Relaxed structures from a DFT study of these cases:
- Ni in place of one Cu atom in the top plane of the Cu(100) surface
- Ni in place of one Cu atom 1.8 Å below the Cu(100) surface
- Ni in place of one Cu atom 3.6 Å below the Cu(100) surface
- Ni in place of one Cu atom 5.4 Å below the Cu(100) surface

They can include metastable forms, forms that only their symmetry keeps from distorting, and reference structures, such as a clean host or a free molecule. Many lattices were held, and may come from another functional. Learned potentials proposed many of the starting structures, and made any amorphous part.

A slab (62 Cu and 1 Ni atoms), relaxed in rev-vdW-DF2 with the first 18 atoms held:
63
Lattice="7.6515 0 0 0 7.6515 0 0 0 24.3" pbc="T T F"
Cu 1.275 1.275 5.5
Cu 3.826 1.275 5.5
Cu 6.376 1.275 5.5
Cu 1.275 3.826 5.5
Cu 3.826 3.826 5.5
Cu 6.376 3.826 5.5
Cu 1.275 6.376 5.5
Cu 3.826 6.376 5.5
Cu 6.376 6.376 5.5
Cu 0 0 7.303
Cu 2.55 0 7.303
Cu 5.101 0 7.303
Cu 0 2.55 7.303
Cu 2.55 2.55 7.303
Cu 5.101 2.55 7.303
Cu 0 5.101 7.303
Cu 2.55 5.101 7.303
Cu 5.101 5.101 7.303
Cu 1.276 1.276 9.108
Cu 3.826 1.276 9.109
Cu 6.376 1.276 9.108
Cu 1.276 3.826 9.109
Cu 3.826 3.826 9.11
Cu 6.376 3.826 9.109
Cu 1.276 6.376 9.108
Cu 3.826 6.376 9.109
Cu 6.376 6.376 9.109
Cu 0.001 0.001 10.918
Cu 2.55 0.001 10.916
Cu 5.102 0.001 10.918
Cu 0.001 2.551 10.916
Cu 2.551 2.551 10.916
Cu 5.102 2.551 10.917
Cu 0.001 5.102 10.918
Cu 2.551 5.102 10.917
Cu 5.101 5.102 10.918
Cu 1.277 1.277 12.726
Cu 3.826 1.278 12.726
Cu 6.377 1.278 12.723
Cu 1.277 3.826 12.726
Cu 3.826 3.826 12.725
Cu 6.377 3.826 12.722
Cu 1.278 6.378 12.723
Cu 3.825 6.378 12.722
Cu 6.377 6.378 12.721
Cu 0.003 0.003 14.524
Cu 5.103 0.003 14.523
Cu 2.551 2.552 14.535
Cu 5.106 2.552 14.537
Cu 7.649 2.552 14.538
Cu 0.002 5.103 14.523
Cu 2.552 5.107 14.536
Cu 5.103 5.104 14.522
Cu 2.552 7.65 14.538
Ni 6.38 6.381 16.195
Cu 1.276 1.277 16.287
Cu 3.829 1.278 16.285
Cu 6.377 1.261 16.29
Cu 1.277 3.83 16.285
Cu 3.829 3.83 16.284
Cu 6.377 3.85 16.289
Cu 1.261 6.377 16.29
Cu 3.85 6.378 16.289

A slab (62 Cu and 1 Ni atoms), relaxed in rev-vdW-DF2 with the first 18 atoms held:
63
Lattice="7.6515 0 0 0 7.6515 0 0 0 24.3" pbc="T T F"
Cu 1.275 1.275 5.5
Cu 3.826 1.275 5.5
Cu 6.376 1.275 5.5
Cu 1.275 3.826 5.5
Cu 3.826 3.826 5.5
Cu 6.376 3.826 5.5
Cu 1.275 6.376 5.5
Cu 3.826 6.376 5.5
Cu 6.376 6.376 5.5
Cu 0 0 7.303
Cu 2.55 0 7.303
Cu 5.101 0 7.303
Cu 0 2.55 7.303
Cu 2.55 2.55 7.303
Cu 5.101 2.55 7.303
Cu 0 5.101 7.303
Cu 2.55 5.101 7.303
Cu 5.101 5.101 7.303
Cu 1.277 1.277 9.107
Cu 3.826 1.275 9.109
Cu 6.375 1.277 9.107
Cu 1.275 3.826 9.109
Cu 3.826 3.826 9.111
Cu 6.376 3.826 9.109
Cu 1.277 6.375 9.107
Cu 3.826 6.376 9.109
Cu 6.375 6.375 9.107
Cu 0 0 10.912
Cu 2.547 0 10.916
Cu 5.104 0 10.916
Cu 0 2.548 10.916
Cu 2.548 2.549 10.917
Cu 5.103 2.549 10.917
Cu 0 5.104 10.916
Cu 2.548 5.103 10.917
Cu 5.103 5.103 10.917
Cu 1.269 1.269 12.726
Cu 3.826 1.275 12.718
Cu 6.382 1.269 12.726
Cu 1.275 3.826 12.718
Cu 3.826 3.826 12.716
Cu 6.377 3.826 12.718
Cu 1.269 6.383 12.726
Cu 3.826 6.377 12.718
Cu 6.382 6.382 12.725
Ni 0 0 14.523
Cu 2.542 0 14.514
Cu 5.109 0 14.514
Cu 0 2.542 14.514
Cu 2.551 2.552 14.518
Cu 5.1 2.552 14.518
Cu 0 5.11 14.514
Cu 2.552 5.1 14.518
Cu 5.1 5.1 14.518
Cu 1.269 1.27 16.252
Cu 3.826 1.276 16.267
Cu 6.382 1.269 16.252
Cu 1.276 3.826 16.267
Cu 3.825 3.827 16.274
Cu 6.375 3.826 16.267
Cu 1.269 6.383 16.252
Cu 3.826 6.376 16.267
Cu 6.383 6.383 16.252

A slab (62 Cu and 1 Ni atoms), relaxed in rev-vdW-DF2 with the first 18 atoms held:
63
Lattice="7.6515 0 0 0 7.6515 0 0 0 24.3" pbc="T T F"
Cu 1.275 1.275 5.5
Cu 3.826 1.275 5.5
Cu 6.376 1.275 5.5
Cu 1.275 3.826 5.5
Cu 3.826 3.826 5.5
Cu 6.376 3.826 5.5
Cu 1.275 6.376 5.5
Cu 3.826 6.376 5.5
Cu 6.376 6.376 5.5
Cu 0 0 7.303
Cu 2.55 0 7.303
Cu 5.101 0 7.303
Cu 0 2.55 7.303
Cu 2.55 2.55 7.303
Cu 5.101 2.55 7.303
Cu 0 5.101 7.303
Cu 2.55 5.101 7.303
Cu 5.101 5.101 7.303
Cu 1.276 1.276 9.104
Cu 3.825 1.276 9.108
Cu 6.377 1.276 9.108
Cu 1.276 3.825 9.108
Cu 3.824 3.824 9.11
Cu 6.377 3.825 9.11
Cu 1.276 6.377 9.108
Cu 3.824 6.377 9.11
Cu 6.378 6.378 9.109
Cu 0.007 0.008 10.918
Cu 2.544 0.007 10.918
Cu 5.102 0.001 10.913
Cu 0.007 2.544 10.918
Cu 2.544 2.544 10.918
Cu 5.102 2.55 10.913
Cu 0.001 5.102 10.913
Cu 2.55 5.102 10.913
Cu 5.102 5.102 10.911
Ni 1.275 1.276 12.701
Cu 3.816 1.277 12.71
Cu 6.386 1.277 12.709
Cu 1.276 3.817 12.71
Cu 3.826 3.826 12.711
Cu 6.377 3.826 12.711
Cu 1.276 6.387 12.709
Cu 3.826 6.378 12.711
Cu 6.378 6.378 12.711
Cu 0.011 0.012 14.501
Cu 2.542 0.011 14.501
Cu 5.103 0.005 14.508
Cu 0.011 2.543 14.501
Cu 2.543 2.543 14.501
Cu 5.103 2.547 14.508
Cu 0.005 5.104 14.508
Cu 2.547 5.103 14.508
Cu 5.103 5.103 14.512
Cu 1.278 1.278 16.275
Cu 3.822 1.277 16.26
Cu 6.383 1.277 16.261
Cu 1.277 3.823 16.26
Cu 3.824 3.825 16.254
Cu 6.379 3.825 16.255
Cu 1.277 6.384 16.26
Cu 3.824 6.38 16.255
Cu 6.38 6.38 16.255

A slab (62 Cu and 1 Ni atoms), relaxed in rev-vdW-DF2 with the first 18 atoms held:
63
Lattice="7.6515 0 0 0 7.6515 0 0 0 24.3" pbc="T T F"
Cu 1.275 1.275 5.5
Cu 3.826 1.275 5.5
Cu 6.376 1.275 5.5
Cu 1.275 3.826 5.5
Cu 3.826 3.826 5.5
Cu 6.376 3.826 5.5
Cu 1.275 6.376 5.5
Cu 3.826 6.376 5.5
Cu 6.376 6.376 5.5
Cu 0 0 7.303
Cu 2.55 0 7.303
Cu 5.101 0 7.303
Cu 0 2.55 7.303
Cu 2.55 2.55 7.303
Cu 5.101 2.55 7.303
Cu 0 5.101 7.303
Cu 2.55 5.101 7.303
Cu 5.101 5.101 7.303
Cu 1.27 1.27 9.11
Cu 3.826 1.276 9.105
Cu 6.381 1.27 9.11
Cu 1.275 3.826 9.105
Cu 3.826 3.826 9.104
Cu 6.376 3.826 9.105
Cu 1.27 6.381 9.11
Cu 3.826 6.376 9.105
Cu 6.381 6.381 9.11
Ni 0 0 10.899
Cu 2.539 0 10.902
Cu 5.113 0 10.902
Cu 0 2.539 10.902
Cu 2.549 2.55 10.904
Cu 5.102 2.55 10.904
Cu 0 5.113 10.902
Cu 2.549 5.102 10.904
Cu 5.102 5.102 10.904
Cu 1.268 1.269 12.694
Cu 3.826 1.275 12.7
Cu 6.383 1.268 12.694
Cu 1.274 3.826 12.7
Cu 3.826 3.826 12.705
Cu 6.377 3.826 12.7
Cu 1.268 6.384 12.694
Cu 3.826 6.378 12.7
Cu 6.383 6.384 12.694
Cu 0 0.001 14.509
Cu 2.548 0.001 14.503
Cu 5.103 0.001 14.503
Cu 0 2.548 14.503
Cu 2.546 2.547 14.501
Cu 5.105 2.547 14.501
Cu 0 5.104 14.503
Cu 2.546 5.106 14.501
Cu 5.105 5.106 14.501
Cu 3.826 3.827 16.247
Cu 1.276 1.276 16.261
Cu 3.826 1.276 16.256
Cu 6.376 1.276 16.261
Cu 1.276 3.827 16.256
Cu 6.376 3.827 16.256
Cu 1.276 6.376 16.26
Cu 3.826 6.376 16.256
Cu 6.376 6.376 16.26
